Relaxed point defects in C2WTi (R-3m)

Each is one defect in a periodic cell, named by the atoms that it adds and removes. Nearby atoms may have rearranged, and its site needn't be the most stable one. Unless it was free, the lattice is the bulk crystal's, which may come from another functional.

Cu in place of one Ti atom (C48CuTi23W24), relaxed in r2SCAN:
96
Lattice="9.0033 5.198 0 0 -10.3961 0 3.0011 -3.4654 -10.387" pbc="T T T"
C 4.502 -11.266 -10.383
C 3.005 -8.659 -10.385
C 8.999 -8.661 -10.384
C 4.498 -6.062 -10.385
C 7.508 -6.063 -10.385
C 10.507 -6.063 -10.383
C 2.998 -3.464 -10.381
C 6.002 -3.471 -10.384
C 9.006 -3.464 -10.386
C 7.501 -0.87 -10.383
C 10.501 -0.865 -10.383
W 3.001 -12.127 -9.008
W 4.503 -9.529 -9.013
W 7.501 -9.529 -9.013
W 3.001 -6.93 -9.013
W 6.002 -6.932 -9.011
W 9.003 -6.93 -9.013
W 4.502 -4.333 -9.009
W 7.505 -4.331 -9.013
W 10.505 -4.329 -9.01
W 6.002 -1.736 -9.01
W 9.003 -1.734 -9.013
W 10.5 0.867 -9.005
C 4.503 -11.26 -7.737
C 3.002 -8.662 -7.736
C 6.002 -8.663 -7.734
C 8.998 -8.663 -7.738
C 4.505 -6.067 -7.738
C 7.503 -6.065 -7.736
C 10.504 -6.06 -7.737
C 3 -3.465 -7.732
C 6.006 -3.467 -7.738
C 9.005 -3.465 -7.734
C 7.501 -0.868 -7.735
C 10.5 -0.868 -7.737
Ti 3.001 -10.387 -6.451
Ti 4.505 -7.791 -6.454
Ti 7.506 -7.802 -6.454
Ti 3.001 -5.194 -6.454
Ti 6.01 -5.202 -6.453
Ti 9.01 -5.198 -6.453
Ti 4.498 -2.601 -6.453
Ti 7.5 -2.605 -6.453
Ti 10.5 -2.593 -6.453
Ti 5.996 0.001 -6.453
Ti 8.995 -0.004 -6.451
Ti 10.506 2.598 -6.454
C 1.501 -9.521 -5.192
C 4.501 -9.521 -5.192
C 3.001 -6.915 -5.187
C 6.01 -6.935 -5.192
C 9.017 -6.938 -5.187
C 4.54 -4.354 -5.234
C 7.51 -4.336 -5.192
C 3.001 -1.689 -5.234
C 5.988 -1.741 -5.187
C 8.996 -1.737 -5.192
C 10.465 0.845 -5.235
C 7.495 0.862 -5.192
Cu 3.001 -3.466 -4.161
Ti 1.526 -11.302 -3.917
Ti 3.001 -8.66 -3.92
Ti 6.002 -8.663 -3.926
Ti 7.505 -6.066 -3.921
Ti 1.522 -6.022 -3.917
Ti 4.48 -6.022 -3.917
Ti 5.955 -3.468 -3.917
Ti 9.003 -3.465 -3.925
Ti 4.476 -0.906 -3.917
Ti 7.5 -0.868 -3.92
Ti 9.05 1.73 -3.917
C 5.992 -5.192 -2.65
C 9.014 0.006 -2.65
C 1.501 -7.796 -2.646
C 4.501 -7.795 -2.647
C 3.001 -5.189 -2.629
C 9.005 -5.2 -2.646
C 1.509 -2.604 -2.63
C 4.493 -2.604 -2.629
C 7.501 -2.6 -2.646
C 3.001 -0.012 -2.65
C 6.001 -0.002 -2.647
C 7.505 2.599 -2.647
W 1.5 -9.533 -1.376
W 3.001 -6.949 -1.366
W 6 -6.93 -1.377
W 1.504 -4.33 -1.375
W 4.499 -4.33 -1.374
W 7.501 -4.33 -1.376
W 3.001 -1.737 -1.373
W 6.018 -1.724 -1.366
W 9.007 -1.732 -1.376
W 4.502 0.863 -1.377
W 7.505 0.869 -1.377
W 8.988 3.475 -1.365
C 3.001 -5.202 0

Cu in place of one W atom (C48CuTi24W23), relaxed in r2SCAN:
96
Lattice="9.0033 5.198 0 0 -10.3961 0 3.0011 -3.4654 -10.387" pbc="T T T"
C 3.005 -8.66 -10.377
C 9.004 -8.662 -10.377
C 6.005 -3.466 -10.377
W 3.004 -12.128 -9.005
W 4.517 -9.55 -9.03
W 7.494 -9.55 -9.031
W 2.991 -6.907 -9.03
W 9.019 -6.908 -9.029
W 4.479 -4.33 -9.028
W 7.53 -4.33 -9.03
W 10.506 -4.33 -9.01
W 6.005 -1.731 -9.011
W 9.006 -1.731 -9.006
W 10.507 0.868 -9.01
Cu 6.004 -6.928 -8.687
C 3.015 -8.656 -7.752
C 6.005 -8.718 -7.755
C 8.995 -8.655 -7.752
C 4.455 -6.034 -7.754
C 7.554 -6.035 -7.755
C 6.004 -3.477 -7.751
C 4.507 -11.266 -7.729
C 10.508 -6.06 -7.729
C 2.999 -3.464 -7.728
C 9.01 -3.465 -7.73
C 7.503 -0.868 -7.73
C 10.506 -0.86 -7.73
Ti 3.009 -10.398 -6.456
Ti 4.501 -7.797 -6.485
Ti 7.508 -7.797 -6.485
Ti 6.004 -5.193 -6.482
Ti 4.499 -2.602 -6.45
Ti 7.509 -2.602 -6.459
Ti 10.508 -2.591 -6.459
Ti 9.001 0 -6.456
Ti 10.506 2.606 -6.45
Ti 2.988 -5.187 -6.438
Ti 9.022 -5.188 -6.446
Ti 6.004 -0.017 -6.447
C 1.509 -9.528 -5.197
C 4.504 -9.53 -5.198
C 3.004 -6.927 -5.196
C 6.004 -6.927 -5.217
C 9.006 -6.929 -5.196
C 1.501 -4.327 -5.187
C 4.502 -4.33 -5.189
C 7.503 -4.332 -5.198
C 3.004 -1.733 -5.187
C 6.004 -1.737 -5.194
C 9.007 -1.729 -5.197
C 7.506 0.868 -5.199
Ti 1.505 -11.262 -3.909
Ti 3.008 -8.658 -3.93
Ti 6.005 -8.661 -3.934
Ti 1.503 -6.062 -3.909
Ti 4.506 -6.062 -3.922
Ti 7.505 -6.064 -3.936
Ti 3.005 -3.464 -3.897
Ti 6.004 -3.47 -3.916
Ti 9.005 -3.464 -3.921
Ti 4.502 -0.864 -3.909
Ti 7.505 -0.865 -3.924
Ti 9.003 1.735 -3.916
C 1.498 -7.801 -2.661
C 4.51 -7.8 -2.664
C 5.997 -5.192 -2.651
C 9.004 -5.19 -2.661
C 7.512 -2.601 -2.661
C 6.006 0.01 -2.661
C 7.498 2.598 -2.664
C 3.005 -5.19 -2.629
C 1.508 -2.601 -2.629
C 4.499 -2.601 -2.629
C 3.004 -0.007 -2.648
C 9.014 0.007 -2.647
W 1.503 -9.532 -1.391
W 3.004 -6.957 -1.393
W 6.001 -6.928 -1.394
W 7.502 -4.329 -1.392
W 6.029 -1.718 -1.392
W 9.01 -1.73 -1.391
W 4.505 0.865 -1.392
W 7.508 0.871 -1.392
W 8.981 3.48 -1.394
W 1.508 -4.327 -1.32
W 4.5 -4.328 -1.321
W 3.004 -1.737 -1.32
C 3.003 -5.29 -0.05
C 1.422 -2.55 -0.05
C 4.585 -2.552 -0.05
C 1.497 -7.816 -0.008
C 8.991 -5.18 -0.008
C 7.527 -2.593 -0.008
C 6.02 0.017 -0.008
C 4.511 2.58 -0.009
C 7.483 2.606 -0.009

Cu in place of one C atom (C47CuTi24W24), relaxed in r2SCAN:
96
Lattice="9.0033 5.198 0 0 -10.3961 0 3.0011 -3.4654 -10.387" pbc="T T T"
C 8.962 -8.662 -10.386
C 10.483 -6.024 -10.385
C 9.006 -3.464 -10.385
C 10.485 -0.903 -10.386
W 2.998 -11.965 -8.971
W 4.52 -9.508 -9.004
W 7.478 -9.526 -9.003
W 6.015 -6.955 -9.004
W 3.004 -6.935 -9.015
W 9.001 -6.927 -9.013
W 4.642 -4.417 -8.972
W 7.53 -4.327 -9.001
W 10.489 -4.31 -9
W 8.995 -1.758 -9.002
W 6.009 -1.728 -9.017
W 10.365 0.784 -8.971
C 3.002 -3.464 -7.867
C 4.524 -11.237 -7.716
C 3.004 -8.657 -7.731
C 6.006 -8.662 -7.716
C 8.974 -8.658 -7.713
C 4.516 -6.096 -7.713
C 7.511 -6.066 -7.728
C 10.481 -6.038 -7.709
C 6.035 -3.457 -7.715
C 9.005 -3.466 -7.712
C 7.5 -0.87 -7.731
C 10.495 -0.897 -7.713
Ti 4.506 -7.793 -6.453
Ti 7.508 -7.795 -6.45
Ti 3.004 -5.192 -6.485
Ti 4.5 -2.601 -6.486
Ti 7.505 -2.603 -6.45
Ti 10.503 -2.596 -6.45
Ti 6.001 0 -6.453
Ti 10.511 2.6 -6.483
Ti 3 -10.39 -6.449
Ti 6.013 -5.202 -6.449
Ti 9.01 -5.198 -6.438
Ti 8.999 -0.002 -6.448
C 1.5 -9.532 -5.174
C 4.503 -9.532 -5.193
C 3.002 -6.926 -5.202
C 6.008 -6.926 -5.183
C 9.01 -6.927 -5.183
C 1.507 -4.326 -5.211
C 4.503 -4.33 -5.211
C 7.507 -4.331 -5.174
C 3 -1.733 -5.202
C 6.002 -1.735 -5.202
C 9.008 -1.735 -5.183
C 7.507 0.871 -5.193
Ti 1.499 -11.26 -3.902
Ti 3.011 -8.658 -3.937
Ti 6.009 -8.661 -3.932
Ti 1.507 -6.064 -3.935
Ti 4.505 -6.057 -3.935
Ti 7.51 -6.06 -3.899
Ti 3 -3.462 -3.947
Ti 5.996 -3.459 -3.937
Ti 9.006 -3.469 -3.9
Ti 4.502 -0.865 -3.935
Ti 7.504 -0.868 -3.932
Ti 9.009 1.729 -3.937
C 1.515 -7.763 -2.672
C 4.51 -7.791 -2.654
C 3.005 -5.194 -2.674
C 5.974 -5.203 -2.67
C 1.528 -2.623 -2.676
C 4.499 -2.595 -2.657
C 7.493 -2.565 -2.672
C 3.036 -0.003 -2.672
C 6.004 0.002 -2.669
C 9.006 -0.003 -2.655
C 7.485 2.577 -2.669
C 9.008 -5.196 -2.518
W 1.645 -9.444 -1.413
W 3.014 -6.903 -1.383
W 6.001 -6.932 -1.367
W 1.52 -4.351 -1.385
W 4.479 -4.333 -1.384
W 7.367 -4.243 -1.414
W 3.008 -1.733 -1.372
W 5.994 -1.705 -1.382
W 9.005 -1.725 -1.37
W 7.49 0.847 -1.381
W 4.531 0.865 -1.382
W 9.012 3.303 -1.414
C 1.525 -7.758 0.001
C 0.003 -5.197 0.001
C 3.004 -5.196 -0.001
C 1.526 -2.637 0
C 4.504 -2.598 0.001
Cu 0.002 0.001 0
C 3.047 0.001 0.001
C 4.504 2.6 0.001
